Relaxed structures from a DFT study of CO adsorbed on Ru(10-11)

They can include metastable forms and reference structures, such as a clean host or a free molecule. Learned potentials proposed many of the starting structures, and made any amorphous part.

A slab (CORu56), relaxed in rev-vdW-DF2 with the first 28 atoms held:
58
Lattice="9.7555 0 0 -4.8777 9.4871 0 0 0 22.5" pbc="T T F"
Ru 3.493 0 6
Ru 8.371 1.355 6
Ru 3.493 2.711 6
Ru -1.385 4.066 6
Ru 3.493 5.421 6
Ru -1.385 6.777 6
Ru 3.493 8.132 6
Ru 0.866 0 6.343
Ru 5.743 1.355 6.343
Ru 0.866 2.711 6.343
Ru 5.744 4.066 6.343
Ru 0.866 5.421 6.343
Ru 5.744 6.777 6.343
Ru 0.866 8.132 6.343
Ru 7.241 0 8.058
Ru 2.363 1.355 8.058
Ru 7.241 2.711 8.058
Ru 2.363 4.066 8.058
Ru -2.515 5.421 8.058
Ru 2.363 6.777 8.058
Ru -2.515 8.132 8.058
Ru 4.614 0 8.401
Ru -0.264 1.355 8.401
Ru 4.614 2.711 8.401
Ru -0.264 4.066 8.401
Ru 4.614 5.421 8.401
Ru -0.264 6.777 8.401
Ru 4.614 8.132 8.401
Ru 1.23 5.426 10.146
Ru 6.1 6.786 10.145
Ru 1.23 8.143 10.145
Ru 1.224 0.006 10.151
Ru 6.095 1.363 10.16
Ru 1.217 2.72 10.16
Ru 6.101 4.075 10.152
Ru 8.349 0.002 10.493
Ru 3.472 1.361 10.486
Ru 8.349 2.717 10.485
Ru 3.474 4.075 10.492
Ru -1.4 5.435 10.489
Ru 3.467 6.782 10.483
Ru -1.399 8.129 10.49
Ru 5.016 0.02 12.139
Ru 0.132 1.357 12.146
Ru 5.006 2.721 12.147
Ru 0.137 4.059 12.141
Ru 5.011 5.426 12.146
Ru 5.008 8.141 12.146
Ru 0.13 6.783 12.242
Ru 2.334 0.01 12.427
Ru 7.223 1.373 12.428
Ru 2.344 2.709 12.431
Ru 7.214 4.069 12.427
Ru 2.377 5.401 12.433
Ru -2.575 6.786 12.435
Ru 2.377 8.165 12.434
C -0.295 6.802 14.078
O -0.499 6.813 15.223

A slab (CORu56), relaxed in rev-vdW-DF2 with the first 28 atoms held:
58
Lattice="9.7555 0 0 -4.8777 9.4871 0 0 0 22.5" pbc="T T F"
Ru 3.493 0 6
Ru 8.371 1.355 6
Ru 3.493 2.711 6
Ru -1.385 4.066 6
Ru 3.493 5.421 6
Ru -1.385 6.777 6
Ru 3.493 8.132 6
Ru 0.866 0 6.343
Ru 5.743 1.355 6.343
Ru 0.866 2.711 6.343
Ru 5.744 4.066 6.343
Ru 0.866 5.421 6.343
Ru 5.744 6.777 6.343
Ru 0.866 8.132 6.343
Ru 7.241 0 8.058
Ru 2.363 1.355 8.058
Ru 7.241 2.711 8.058
Ru 2.363 4.066 8.058
Ru -2.515 5.421 8.058
Ru 2.363 6.777 8.058
Ru -2.515 8.132 8.058
Ru 4.614 0 8.401
Ru -0.264 1.355 8.401
Ru 4.614 2.711 8.401
Ru -0.264 4.066 8.401
Ru 4.614 5.421 8.401
Ru -0.264 6.777 8.401
Ru 4.614 8.132 8.401
Ru 6.105 1.362 10.144
Ru 1.225 2.725 10.143
Ru 1.225 5.423 10.143
Ru 6.103 6.786 10.144
Ru 1.221 0.01 10.155
Ru 6.107 4.074 10.161
Ru 1.22 8.138 10.155
Ru 3.477 1.367 10.498
Ru 8.354 2.714 10.48
Ru 3.479 4.071 10.46
Ru -1.402 5.431 10.482
Ru 3.477 6.773 10.5
Ru -1.405 8.147 10.485
Ru 3.475 9.484 10.487
Ru 5.006 0.003 12.143
Ru 0.127 1.37 12.143
Ru 0.128 4.074 12.14
Ru 0.126 6.78 12.145
Ru 5.005 8.145 12.144
Ru 5.024 2.732 12.189
Ru 5.027 5.412 12.188
Ru 2.337 0.003 12.428
Ru 7.218 1.363 12.425
Ru 7.261 4.072 12.435
Ru -2.539 6.784 12.425
Ru 2.336 8.141 12.427
Ru 2.343 2.704 12.456
Ru 2.341 5.441 12.455
C 3.748 4.076 13.457
O 3.816 4.072 14.667

A slab (CORu56), relaxed in rev-vdW-DF2 with the first 28 atoms held:
58
Lattice="9.7555 0 0 -4.8777 9.4871 0 0 0 22.5" pbc="T T F"
Ru 3.493 0 6
Ru 8.371 1.355 6
Ru 3.493 2.711 6
Ru -1.385 4.066 6
Ru 3.493 5.421 6
Ru -1.385 6.777 6
Ru 3.493 8.132 6
Ru 0.866 0 6.343
Ru 5.743 1.355 6.343
Ru 0.866 2.711 6.343
Ru 5.744 4.066 6.343
Ru 0.866 5.421 6.343
Ru 5.744 6.777 6.343
Ru 0.866 8.132 6.343
Ru 7.241 0 8.058
Ru 2.363 1.355 8.058
Ru 7.241 2.711 8.058
Ru 2.363 4.066 8.058
Ru -2.515 5.421 8.058
Ru 2.363 6.777 8.058
Ru -2.515 8.132 8.058
Ru 4.614 0 8.401
Ru -0.264 1.355 8.401
Ru 4.614 2.711 8.401
Ru -0.264 4.066 8.401
Ru 4.614 5.421 8.401
Ru -0.264 6.777 8.401
Ru 4.614 8.132 8.401
Ru 1.224 0.009 10.143
Ru 6.105 4.072 10.143
Ru 1.225 5.435 10.144
Ru 1.225 8.134 10.143
Ru 6.097 1.362 10.156
Ru 1.221 2.721 10.155
Ru 6.106 6.784 10.162
Ru 3.472 1.371 10.486
Ru 8.352 2.707 10.487
Ru 3.477 4.078 10.498
Ru -1.402 5.424 10.48
Ru 3.479 6.781 10.46
Ru -1.402 8.141 10.482
Ru 3.476 9.483 10.5
Ru 5.003 0.003 12.145
Ru 0.127 1.368 12.144
Ru 5.006 2.714 12.144
Ru 0.127 4.08 12.143
Ru 0.128 6.784 12.141
Ru 5.023 5.443 12.188
Ru 5.025 8.123 12.188
Ru 2.338 0.007 12.425
Ru 7.213 1.364 12.427
Ru 2.336 2.713 12.428
Ru 7.217 4.074 12.425
Ru -2.494 6.782 12.435
Ru 2.342 5.415 12.456
Ru 2.341 8.151 12.455
C 3.747 6.787 13.459
O 3.81 6.78 14.67

A slab (CORu56), relaxed in rev-vdW-DF2 with the first 28 atoms held:
58
Lattice="9.7555 0 0 -4.8777 9.4871 0 0 0 22.5" pbc="T T F"
Ru 3.493 0 6
Ru 8.371 1.355 6
Ru 3.493 2.711 6
Ru -1.385 4.066 6
Ru 3.493 5.421 6
Ru -1.385 6.777 6
Ru 3.493 8.132 6
Ru 0.866 0 6.343
Ru 5.743 1.355 6.343
Ru 0.866 2.711 6.343
Ru 5.744 4.066 6.343
Ru 0.866 5.421 6.343
Ru 5.744 6.777 6.343
Ru 0.866 8.132 6.343
Ru 7.241 0 8.058
Ru 2.363 1.355 8.058
Ru 7.241 2.711 8.058
Ru 2.363 4.066 8.058
Ru -2.515 5.421 8.058
Ru 2.363 6.777 8.058
Ru -2.515 8.132 8.058
Ru 4.614 0 8.401
Ru -0.264 1.355 8.401
Ru 4.614 2.711 8.401
Ru -0.264 4.066 8.401
Ru 4.614 5.421 8.401
Ru -0.264 6.777 8.401
Ru 4.614 8.132 8.401
Ru 1.214 2.719 10.123
Ru 1.226 0.017 10.155
Ru 6.111 1.368 10.159
Ru 6.109 4.069 10.158
Ru 1.226 5.421 10.155
Ru 6.099 6.782 10.155
Ru 1.222 8.142 10.155
Ru 8.358 0.003 10.488
Ru 3.478 1.356 10.481
Ru -1.379 2.717 10.495
Ru 3.478 4.076 10.482
Ru -1.398 5.43 10.487
Ru 3.471 6.778 10.492
Ru -1.407 8.14 10.491
Ru 5.018 0.005 12.142
Ru 5.021 2.714 12.145
Ru 0.136 4.073 12.15
Ru 5.021 5.426 12.143
Ru 0.137 6.784 12.146
Ru 5.014 8.138 12.146
Ru 0.134 1.363 12.15
Ru 7.231 1.359 12.434
Ru 7.231 4.074 12.431
Ru 2.348 5.445 12.431
Ru -2.53 6.782 12.428
Ru 2.348 8.139 12.428
Ru -2.529 9.478 12.429
Ru 2.382 2.716 12.553
C 2.57 2.735 14.43
O 2.676 2.746 15.585
